Relaxed structures: Pnma MoO3(100) on Pm-3m BaZrO3(100)

5 cells of MoO3(100) on 4 of BaZrO3(100), with [012] along [010]; the film is strained by +1.8% and −3.8% in the plane and +0.5% along its normal. The learned potential PET-MAD placed the film on the substrate, for up to three pairs of terminations. DFT then relaxed up to 6 Å on each side of the interface, with the rest of the substrate held and the rest of the film rigid, and the same atoms of each slab alone.

The interface (20 Ba, 30 Mo, 150 O and 20 Zr atoms), relaxed in r2SCAN+rVV10:
220
Lattice="8.3894 0 0 0 8.3894 0 0 0 56" pbc="T T F"
O 0.002 2.095 7.288
Zr 2.095 2.093 7.316
O 4.197 2.095 7.288
Zr 6.29 2.093 7.316
O 2.101 4.192 7.289
O 6.295 4.192 7.289
O 0.002 6.289 7.288
Zr 2.095 6.288 7.316
O 4.197 6.289 7.288
Zr 6.29 6.288 7.316
O 2.101 8.387 7.289
O 6.295 8.387 7.289
Ba 4.193 4.192 9.223
Ba 8.387 4.192 9.223
Ba 4.193 8.387 9.223
Ba 8.387 8.387 9.223
O 2.1 2.096 9.298
O 6.294 2.096 9.298
O 2.1 6.29 9.298
O 6.294 6.29 9.298
O 0.001 2.095 11.409
Zr 2.095 2.096 11.418
O 4.196 2.095 11.409
Zr 6.29 2.096 11.418
O 2.1 4.194 11.411
O 6.295 4.194 11.411
O 0.001 6.289 11.409
Zr 2.095 6.291 11.418
O 4.196 6.289 11.409
Zr 6.29 6.291 11.418
O 2.1 8.388 11.411
O 6.295 8.388 11.411
Ba 0 0 13.493
Ba 4.195 0 13.493
O 2.097 2.097 13.493
O 6.292 2.097 13.493
Ba 0 4.195 13.493
Ba 4.195 4.195 13.493
O 2.097 6.292 13.493
O 6.292 6.292 13.493
O 2.097 0 15.591
O 6.292 0 15.591
O 0 2.097 15.591
Zr 2.097 2.097 15.591
O 4.195 2.097 15.591
Zr 6.292 2.097 15.591
O 2.097 4.195 15.591
O 6.292 4.195 15.591
O 0 6.292 15.591
Zr 2.097 6.292 15.591
O 4.195 6.292 15.591
Zr 6.292 6.292 15.591
Ba 0 0 17.688
Ba 4.195 0 17.688
O 2.097 2.097 17.688
O 6.292 2.097 17.688
Ba 0 4.195 17.688
Ba 4.195 4.195 17.688
O 2.097 6.292 17.688
O 6.292 6.292 17.688
O 2.097 0 19.786
O 6.292 0 19.786
O 0 2.097 19.786
Zr 2.097 2.097 19.786
O 4.195 2.097 19.786
Zr 6.292 2.097 19.786
O 2.097 4.195 19.786
O 6.292 4.195 19.786
O 0 6.292 19.786
Zr 2.097 6.292 19.786
O 4.195 6.292 19.786
Zr 6.292 6.292 19.786
O 2.167 2.098 21.867
O 6.244 2.087 21.869
Ba 4.198 4.202 21.884
Ba 8.385 4.197 21.878
O 2.045 6.295 21.865
O 6.325 6.279 21.867
Ba 4.196 8.384 21.882
Ba 8.387 8.388 21.89
O 0.013 2.176 23.821
O 4.184 6.378 23.85
O 2.012 -0.001 23.976
Zr 2.112 2.087 24.022
Zr 6.292 2.072 24.028
O 2.192 4.194 23.972
O 6.201 4.179 23.979
Zr 2.091 6.291 24.02
Zr 6.281 6.286 24.031
O 6.383 8.373 23.966
O 4.206 1.986 24.14
O 8.38 6.204 24.088
O 1.881 2.124 26.022
O 6.622 2.057 26.013
Ba 8.383 4.121 25.971
O 2.287 6.326 26.027
O 6.005 6.264 26.026
Ba 0.05 0.06 26.098
Ba 4.164 4.249 26.072
Ba 4.159 8.278 26.119
O 2.226 0.445 28.578
O 5.362 2.287 28.582
O 0.566 3.961 28.608
O 3.863 5.509 28.597
O 7.326 7.325 28.575
Mo 2.191 0.528 30.267
Mo 5.517 2.233 30.257
Mo 0.514 3.904 30.293
Mo 3.86 5.569 30.285
Mo 7.227 7.267 30.261
O 7.207 3.065 30.453
O 5.553 6.423 30.473
O 3.848 1.374 30.561
O 2.191 4.739 30.576
O 0.521 8.099 30.566
O 6.359 0.546 30.731
O 1.325 2.211 30.75
O 4.691 3.9 30.811
O 8.042 5.578 30.776
O 3.023 7.242 30.784
O 2.18 0.543 32.683
O 5.538 2.225 32.674
O 0.49 3.891 32.662
O 3.873 5.584 32.679
O 7.208 7.258 32.673
O 8.001 1.351 32.87
O 2.963 3.037 32.877
O 6.326 4.709 32.879
O 1.295 6.382 32.878
O 4.648 8.069 32.872
Mo 6.205 0.468 33.176
Mo 1.173 2.136 33.176
Mo 4.528 3.817 33.175
Mo 7.88 5.502 33.174
Mo 2.852 7.174 33.176
O 6.283 0.501 34.841
O 1.25 2.179 34.841
O 4.606 3.857 34.841
O 7.961 5.535 34.841
O 2.928 7.213 34.841
O 3.763 1.343 35.431
O 7.119 3.021 35.431
O 2.086 4.699 35.431
O 5.441 6.377 35.431
O 0.408 8.055 35.431
Mo 3.684 1.308 37.099
Mo 7.04 2.986 37.099
Mo 2.006 4.664 37.099
Mo 5.362 6.342 37.099
Mo 0.329 8.02 37.099
O 2.086 0.61 37.396
O 5.442 2.288 37.396
O 0.408 3.966 37.396
O 3.764 5.644 37.396
O 7.12 7.322 37.396
O 8.033 1.441 37.599
O 2.999 3.119 37.599
O 6.355 4.797 37.599
O 1.321 6.474 37.599
O 4.677 8.152 37.599
O 3.854 1.435 39.505
O 7.21 3.113 39.505
O 2.176 4.791 39.505
O 5.532 6.469 39.505
O 0.498 8.147 39.505
O 6.438 0.599 39.713
O 1.404 2.276 39.713
O 4.76 3.954 39.713
O 8.116 5.632 39.713
O 3.082 7.31 39.713
Mo 8.206 1.558 40.007
Mo 3.172 3.236 40.007
Mo 6.528 4.914 40.007
Mo 1.494 6.591 40.007
Mo 4.85 8.269 40.007
O 8.133 1.52 41.676
O 3.099 3.197 41.676
O 6.455 4.875 41.676
O 1.421 6.553 41.676
O 4.777 8.231 41.676
O 2.259 0.683 42.277
O 5.615 2.361 42.277
O 0.581 4.038 42.277
O 3.937 5.716 42.277
O 7.293 7.394 42.277
Mo 2.322 0.715 43.945
Mo 5.678 2.393 43.945
Mo 0.644 4.071 43.945
Mo 4 5.749 43.945
Mo 7.356 7.427 43.945
O 3.888 1.494 44.253
O 7.244 3.172 44.253
O 2.211 4.85 44.253
O 5.566 6.528 44.253
O 0.533 8.206 44.253
O 6.356 0.631 44.433
O 1.323 2.309 44.433
O 4.678 3.987 44.433
O 8.034 5.665 44.433
O 3.001 7.343 44.433
O 2.183 0.643 46.375
O 5.539 2.321 46.375
O 0.505 3.999 46.375
O 3.861 5.677 46.375
O 7.217 7.355 46.375
O 7.994 1.467 46.576
O 2.96 3.145 46.576
O 6.316 4.823 46.576
O 1.282 6.501 46.576
O 4.638 8.179 46.576
Mo 6.228 0.533 46.879
Mo 1.194 2.211 46.879
Mo 4.55 3.889 46.879
Mo 7.906 5.566 46.879
Mo 2.872 7.244 46.879
O 6.299 0.563 48.54
O 1.265 2.241 48.54
O 4.621 3.919 48.54
O 7.977 5.597 48.54
O 2.943 7.275 48.54

The strained slab of Pnma MoO3(100) alone (30 Mo and 90 O atoms), relaxed in r2SCAN+rVV10:
120
Lattice="8.3894 0 0 0 8.3894 0 0 0 33.6" pbc="T T F"
O 2.222 0.546 6.876
O 5.577 2.224 6.876
O 0.543 3.901 6.876
O 3.9 5.58 6.876
O 7.254 7.257 6.876
Mo 2.287 0.582 8.537
Mo 5.643 2.26 8.537
Mo 0.609 3.938 8.537
Mo 3.965 5.616 8.537
Mo 7.321 7.294 8.537
O 3.818 1.443 8.842
O 7.174 3.121 8.842
O 2.14 4.799 8.841
O 5.496 6.477 8.842
O 0.462 8.154 8.841
O 6.291 0.546 9.038
O 1.258 2.224 9.038
O 4.613 3.902 9.038
O 7.969 5.58 9.038
O 2.936 7.258 9.038
O 2.115 0.554 10.974
O 5.471 2.232 10.974
O 0.438 3.91 10.974
O 3.793 5.588 10.974
O 7.149 7.266 10.974
O 7.919 1.391 11.165
O 2.885 3.068 11.164
O 6.241 4.746 11.164
O 1.208 6.424 11.164
O 4.563 8.102 11.164
Mo 6.163 0.422 11.471
Mo 1.13 2.1 11.471
Mo 4.486 3.778 11.471
Mo 7.842 5.456 11.471
Mo 2.808 7.134 11.471
O 6.234 0.459 13.137
O 1.201 2.137 13.137
O 4.557 3.815 13.137
O 7.912 5.493 13.137
O 2.879 7.171 13.137
O 3.715 1.301 13.728
O 7.07 2.979 13.728
O 2.037 4.657 13.728
O 5.392 6.335 13.728
O 0.359 8.013 13.728
Mo 3.635 1.267 15.396
Mo 6.991 2.945 15.396
Mo 1.958 4.622 15.396
Mo 5.313 6.3 15.396
Mo 0.28 7.978 15.396
O 2.037 0.568 15.692
O 5.393 2.246 15.692
O 0.359 3.924 15.692
O 3.715 5.602 15.692
O 7.071 7.28 15.692
O 7.984 1.399 15.896
O 2.95 3.077 15.896
O 6.306 4.755 15.896
O 1.272 6.433 15.896
O 4.628 8.111 15.896
O 3.805 1.394 17.801
O 7.161 3.072 17.801
O 2.127 4.75 17.801
O 5.483 6.428 17.801
O 0.45 8.105 17.801
O 6.389 0.557 18.009
O 1.355 2.235 18.009
O 4.711 3.913 18.009
O 8.067 5.591 18.009
O 3.033 7.268 18.009
Mo 8.157 1.516 18.304
Mo 3.123 3.194 18.304
Mo 6.479 4.872 18.304
Mo 1.445 6.55 18.304
Mo 4.801 8.228 18.304
O 8.084 1.478 19.972
O 3.05 3.156 19.972
O 6.406 4.833 19.972
O 1.372 6.511 19.972
O 4.728 8.189 19.972
O 2.21 0.641 20.573
O 5.566 2.319 20.573
O 0.532 3.997 20.573
O 3.888 5.675 20.573
O 7.244 7.353 20.573
Mo 2.273 0.674 22.242
Mo 5.629 2.352 22.242
Mo 0.595 4.029 22.242
Mo 3.951 5.707 22.242
Mo 7.307 7.385 22.242
O 3.84 1.453 22.549
O 7.195 3.131 22.549
O 2.162 4.809 22.549
O 5.517 6.486 22.549
O 0.484 8.164 22.549
O 6.307 0.589 22.729
O 1.274 2.267 22.729
O 4.63 3.945 22.729
O 7.985 5.623 22.729
O 2.952 7.301 22.729
O 2.134 0.601 24.672
O 5.49 2.279 24.672
O 0.456 3.957 24.672
O 3.812 5.635 24.672
O 7.168 7.313 24.672
O 7.945 1.425 24.873
O 2.911 3.103 24.873
O 6.267 4.781 24.873
O 1.234 6.459 24.873
O 4.589 8.137 24.873
Mo 6.179 0.491 25.176
Mo 1.145 2.169 25.176
Mo 4.501 3.847 25.176
Mo 7.857 5.525 25.176
Mo 2.823 7.203 25.176
O 6.25 0.522 26.837
O 1.216 2.2 26.837
O 4.572 3.878 26.837
O 7.928 5.555 26.837
O 2.894 7.233 26.837

The interface (20 Ba, 30 Mo, 150 O and 20 Zr atoms), relaxed in r2SCAN+rVV10:
220
Lattice="8.3894 0 0 0 8.3894 0 0 0 56" pbc="T T F"
O 2.089 2.092 7.504
O 6.283 2.092 7.504
O 2.089 6.287 7.504
O 6.283 6.287 7.504
Ba 0.007 0.002 7.654
Ba 4.201 0.002 7.654
Ba 0.007 4.197 7.654
Ba 4.201 4.197 7.654
Zr 2.098 2.097 9.546
Zr 6.293 2.097 9.546
Zr 2.098 6.291 9.546
Zr 6.293 6.291 9.546
O 4.193 2.091 9.572
O 8.388 2.091 9.572
O 2.095 4.192 9.572
O 6.29 4.192 9.572
O 4.193 6.285 9.572
O 8.388 6.285 9.572
O 2.095 8.387 9.572
O 6.29 8.387 9.572
Ba 0 -0.001 11.719
Ba 4.195 -0.001 11.719
O 2.097 2.096 11.696
O 6.292 2.096 11.696
Ba 0 4.194 11.719
Ba 4.195 4.194 11.719
O 2.097 6.29 11.696
O 6.292 6.29 11.696
O 2.097 0 13.786
O 6.292 0 13.786
O 0 2.097 13.786
Zr 2.097 2.097 13.786
O 4.195 2.097 13.786
Zr 6.292 2.097 13.786
O 2.097 4.195 13.786
O 6.292 4.195 13.786
O 0 6.292 13.786
Zr 2.097 6.292 13.786
O 4.195 6.292 13.786
Zr 6.292 6.292 13.786
Ba 0 0 15.883
Ba 4.195 0 15.883
O 2.097 2.097 15.883
O 6.292 2.097 15.883
Ba 0 4.195 15.883
Ba 4.195 4.195 15.883
O 2.097 6.292 15.883
O 6.292 6.292 15.883
O 2.097 0 17.981
O 6.292 0 17.981
O 0 2.097 17.981
Zr 2.097 2.097 17.981
O 4.195 2.097 17.981
Zr 6.292 2.097 17.981
O 2.097 4.195 17.981
O 6.292 4.195 17.981
O 0 6.292 17.981
Zr 2.097 6.292 17.981
O 4.195 6.292 17.981
Zr 6.292 6.292 17.981
Ba 0 0 20.078
Ba 4.195 0 20.078
O 2.097 2.097 20.078
O 6.292 2.097 20.078
Ba 0 4.195 20.078
Ba 4.195 4.195 20.078
O 2.097 6.292 20.078
O 6.292 6.292 20.078
O 8.381 2.124 22.142
O 2.128 4.187 22.143
O 6.261 4.203 22.146
O 0.007 6.266 22.142
O 6.319 0.007 22.175
Zr 2.088 2.096 22.161
O 4.187 2.068 22.174
Zr 6.291 2.106 22.162
Zr 2.098 6.283 22.164
O 4.202 6.321 22.177
Zr 6.301 6.293 22.163
O 2.07 8.382 22.177
O 2.008 2.1 24.274
O 6.289 2.182 24.275
Ba 0 4.196 24.319
Ba 4.194 4.196 24.292
O 2.094 6.203 24.277
O 6.383 6.295 24.278
Ba -0.001 8.387 24.293
Ba 4.195 8.388 24.277
O 4.25 6.3 26.147
O 6.269 0.055 26.164
O 4.136 2.088 26.15
O 2.119 8.333 26.155
Zr 2.061 2.053 26.289
Zr 6.248 2.133 26.291
O 8.34 2.088 26.292
O 2.107 4.148 26.31
O 6.278 4.241 26.305
O 0.046 6.302 26.303
Zr 2.142 6.257 26.298
Zr 6.326 6.337 26.298
O 1.738 1.154 28.538
O 5.347 2.376 28.55
O 8.364 4.183 28.6
O 3.032 6.032 28.551
O 6.631 7.228 28.555
Mo 1.756 0.928 30.219
Mo 5.137 2.536 30.226
Mo 3.338 5.92 30.22
Mo 6.768 7.539 30.221
Mo 0.036 4.217 30.264
O 8.36 8.374 30.288
O 4.94 6.687 30.443
O 3.379 1.66 30.502
O 4.146 4.156 30.538
O 6.699 3.341 30.619
O 1.633 5.005 30.579
O 5.835 0.771 30.719
O 2.412 7.559 30.725
O 0.784 2.475 30.775
O 7.481 5.84 30.778
O 1.622 0.806 32.601
O 4.978 2.49 32.593
O 3.294 5.838 32.57
O 6.653 7.521 32.57
O 8.329 4.165 32.664
O 7.451 1.615 32.835
O 2.425 3.298 32.821
O 5.756 4.986 32.816
O 0.729 6.663 32.839
O 4.094 8.33 32.831
Mo 5.67 0.733 33.122
Mo 0.636 2.411 33.129
Mo 3.996 4.094 33.127
Mo 7.344 5.765 33.127
Mo 2.309 7.449 33.123
O 5.737 0.772 34.79
O 0.704 2.45 34.79
O 4.059 4.127 34.79
O 7.415 5.805 34.79
O 2.381 7.483 34.79
O 3.217 1.614 35.381
O 6.573 3.292 35.381
O 1.539 4.969 35.381
O 4.895 6.647 35.381
O 8.251 8.325 35.381
Mo 3.138 1.579 37.049
Mo 6.494 3.257 37.049
Mo 1.46 4.935 37.049
Mo 4.816 6.613 37.049
Mo 8.172 8.291 37.049
O 1.54 0.881 37.345
O 4.896 2.559 37.345
O 8.251 4.237 37.345
O 3.218 5.914 37.345
O 6.574 7.592 37.345
O 4.13 0.034 37.549
O 7.486 1.711 37.549
O 2.453 3.389 37.549
O 5.808 5.067 37.549
O 0.775 6.745 37.549
O 8.341 0.028 39.454
O 3.308 1.706 39.454
O 6.664 3.384 39.454
O 1.63 5.062 39.454
O 4.986 6.74 39.454
O 5.892 0.869 39.662
O 0.858 2.547 39.662
O 4.214 4.225 39.662
O 7.569 5.903 39.662
O 2.536 7.581 39.662
Mo 4.304 0.15 39.957
Mo 7.659 1.828 39.957
Mo 2.626 3.506 39.957
Mo 5.981 5.184 39.957
Mo 0.948 6.862 39.957
O 4.231 0.112 41.625
O 7.586 1.79 41.625
O 2.553 3.468 41.625
O 5.908 5.146 41.625
O 0.875 6.824 41.625
O 1.713 0.953 42.226
O 5.068 2.631 42.226
O 0.035 4.309 42.226
O 3.39 5.987 42.226
O 6.746 7.665 42.226
Mo 1.776 0.986 43.895
Mo 5.131 2.664 43.895
Mo 0.098 4.342 43.895
Mo 3.454 6.02 43.895
Mo 6.809 7.698 43.895
O 8.376 0.087 44.202
O 3.342 1.765 44.202
O 6.698 3.443 44.202
O 1.664 5.121 44.202
O 5.02 6.799 44.202
O 5.81 0.902 44.382
O 0.776 2.58 44.382
O 4.132 4.257 44.382
O 7.488 5.935 44.382
O 2.454 7.613 44.382
O 1.637 0.913 46.325
O 4.993 2.591 46.325
O 8.348 4.269 46.325
O 3.315 5.947 46.325
O 6.67 7.625 46.325
O 4.092 0.06 46.526
O 7.448 1.738 46.526
O 2.414 3.416 46.526
O 5.77 5.093 46.526
O 0.736 6.771 46.526
Mo 5.682 0.803 46.829
Mo 0.648 2.481 46.829
Mo 4.004 4.159 46.829
Mo 7.36 5.837 46.829
Mo 2.326 7.515 46.829
O 5.753 0.834 48.49
O 0.719 2.512 48.49
O 4.075 4.19 48.49
O 7.43 5.868 48.49
O 2.397 7.546 48.49
